Relaxed crystal structures

NaLuTiO4 (P4/nmm), relaxed in HSE06:
{"group": "P4/nmm", "origin": 2, "cell": {"a": 3.674, "c": 12.576}, "sites": [["Na", "2c", 0.25, 0.25, 0.5823], ["Lu", "2c", 0.25, 0.25, 0.896], ["Ti", "2c", 0.25, 0.25, 0.2607], ["O", "4f", 0.75, 0.25, 0.2215], ["O", "2c", 0.25, 0.25, 0.0645], ["O", "2c", 0.25, 0.25, 0.3998]]}

TlLaTiO4 (P4/nmm), relaxed in HSE06:
{"group": "P4/nmm", "origin": 2, "cell": {"a": 3.751, "c": 15.508}, "sites": [["Tl", "2c", 0.25, 0.25, 0.6035], ["La", "2c", 0.25, 0.25, 0.9072], ["Ti", "2c", 0.25, 0.25, 0.2318], ["O", "4f", 0.75, 0.25, 0.2015], ["O", "2c", 0.25, 0.25, 0.0602], ["O", "2c", 0.25, 0.25, 0.345]]}

RbLaTiO4 (P4/nmm), relaxed in HSE06:
{"group": "P4/nmm", "origin": 2, "cell": {"a": 3.867, "c": 13.89}, "sites": [["Rb", "2c", 0.25, 0.25, 0.5962], ["La", "2c", 0.25, 0.25, 0.8987], ["Ti", "2c", 0.25, 0.25, 0.2456], ["O", "4f", 0.75, 0.25, 0.2176], ["O", "2c", 0.25, 0.25, 0.0668], ["O", "2c", 0.25, 0.25, 0.37]]}

RbLuTiO4 (P4/nmm), relaxed in HSE06:
{"group": "P4/nmm", "origin": 2, "cell": {"a": 3.814, "c": 13.625}, "sites": [["Rb", "2c", 0.25, 0.25, 0.5994], ["Lu", "2c", 0.25, 0.25, 0.9174], ["Ti", "2c", 0.25, 0.25, 0.2394], ["O", "4f", 0.75, 0.25, 0.2036], ["O", "2a", 0.75, 0.25, 0], ["O", "2c", 0.25, 0.25, 0.366]]}

RbLuTiO4 (P21/m), relaxed in PBE:
{"group": "P2_1/m", "cell": {"a": 3.955, "b": 3.824, "c": 13.436, "beta": 92.07}, "sites": [["Rb", "2e", 0.7367, 0.75, 0.3992], ["Lu", "2e", 0.6467, 0.75, 0.099], ["Ti", "2e", 0.2013, 0.25, 0.2315], ["O", "2e", 0.7153, 0.25, 0.2095], ["O", "2e", 0.1838, 0.75, 0.1962], ["O", "2e", 0.3127, 0.25, 0.0575], ["O", "2e", 0.235, 0.25, 0.3625]]}

CsLuTiO4 (P4/nmm), relaxed in HSE06:
{"group": "P4/nmm", "origin": 2, "cell": {"a": 3.81, "c": 15.224}, "sites": [["Cs", "2c", 0.25, 0.25, 0.6158], ["Lu", "2c", 0.25, 0.25, 0.926], ["Ti", "2c", 0.25, 0.25, 0.2142], ["O", "4f", 0.75, 0.25, 0.182], ["O", "2a", 0.75, 0.25, 0], ["O", "2c", 0.25, 0.25, 0.328]]}

KLuTiO4 (P4/nmm), relaxed in HSE06:
{"group": "P4/nmm", "origin": 2, "cell": {"a": 3.794, "c": 13.11}, "sites": [["K", "2c", 0.25, 0.25, 0.5975], ["Lu", "2c", 0.25, 0.25, 0.9138], ["Ti", "2c", 0.25, 0.25, 0.2502], ["O", "4f", 0.75, 0.25, 0.2122], ["O", "2a", 0.75, 0.25, 0], ["O", "2c", 0.25, 0.25, 0.3817]]}

RbLuTiO4 (P4/nmm), relaxed in PBE:
{"group": "P4/nmm", "origin": 2, "cell": {"a": 3.849, "c": 13.747}, "sites": [["Rb", "2c", 0.25, 0.25, 0.6009], ["Lu", "2c", 0.25, 0.25, 0.9179], ["Ti", "2c", 0.25, 0.25, 0.2388], ["O", "4f", 0.75, 0.25, 0.2029], ["O", "2a", 0.75, 0.25, 0], ["O", "2c", 0.25, 0.25, 0.366]]}

KLuTiO4 (P21/m), relaxed in HSE06:
{"group": "P2_1/m", "cell": {"a": 3.838, "b": 3.759, "c": 12.943, "beta": 91.44}, "sites": [["K", "2e", 0.741, 0.75, 0.4042], ["Lu", "2e", 0.6681, 0.75, 0.1018], ["Ti", "2e", 0.2191, 0.25, 0.2434], ["O", "2e", 0.7231, 0.25, 0.216], ["O", "2e", 0.2003, 0.75, 0.2072], ["O", "2e", 0.3016, 0.25, 0.0609], ["O", "2e", 0.2397, 0.25, 0.3777]]}

CsLaTiO4 (P4/nmm), relaxed in HSE06:
{"group": "P4/nmm", "origin": 2, "cell": {"a": 3.882, "c": 15.145}, "sites": [["Cs", "2c", 0.25, 0.25, 0.6104], ["La", "2c", 0.25, 0.25, 0.9073], ["Ti", "2c", 0.25, 0.25, 0.2228], ["O", "4f", 0.75, 0.25, 0.1981], ["O", "2c", 0.25, 0.25, 0.0614], ["O", "2c", 0.25, 0.25, 0.3371]]}

CsLaTiO4 (P4/nmm), relaxed in HSE06:
{"group": "P4/nmm", "origin": 2, "cell": {"a": 3.958, "c": 14.957}, "sites": [["Cs", "2c", 0.25, 0.25, 0.6075], ["La", "2c", 0.25, 0.25, 0.9138], ["Ti", "2c", 0.25, 0.25, 0.2357], ["O", "4f", 0.75, 0.25, 0.2063], ["O", "2a", 0.75, 0.25, 0], ["O", "2c", 0.25, 0.25, 0.3496]]}

CsLaTiO4 (P21/m), relaxed in HSE06:
{"group": "P2_1/m", "cell": {"a": 6.058, "b": 6.049, "c": 8.537, "beta": 80.77}, "sites": [["Cs", "2e", 0.3134, 0.25, 0.6356], ["La", "2e", 0.7876, 0.25, 0.0368], ["Ti", "2e", 0.7369, 0.75, 0.8414], ["O", "4f", 0.9323, 0.519, 0.8402], ["O", "2e", 0.509, 0.75, 0.7295], ["O", "2e", 0.5813, 0.75, 0.0368]]}

CsLaTiO4 (P21), relaxed in HSE06:
{"group": "P2_1", "cell": {"a": 6.057, "b": 6.01, "c": 8.519, "beta": 81.7}, "sites": [["Cs", "2a", 0.3174, 0.25, 0.637], ["La", "2a", 0.7838, 0.2315, 0.038], ["Ti", "2a", 0.7359, 0.7652, 0.8386], ["O", "2a", 0.9146, 0.523, 0.8593], ["O", "2a", 0.943, 0.984, 0.8197], ["O", "2a", 0.5078, 0.7535, 0.7249], ["O", "2a", 0.5855, 0.845, 0.028]]}
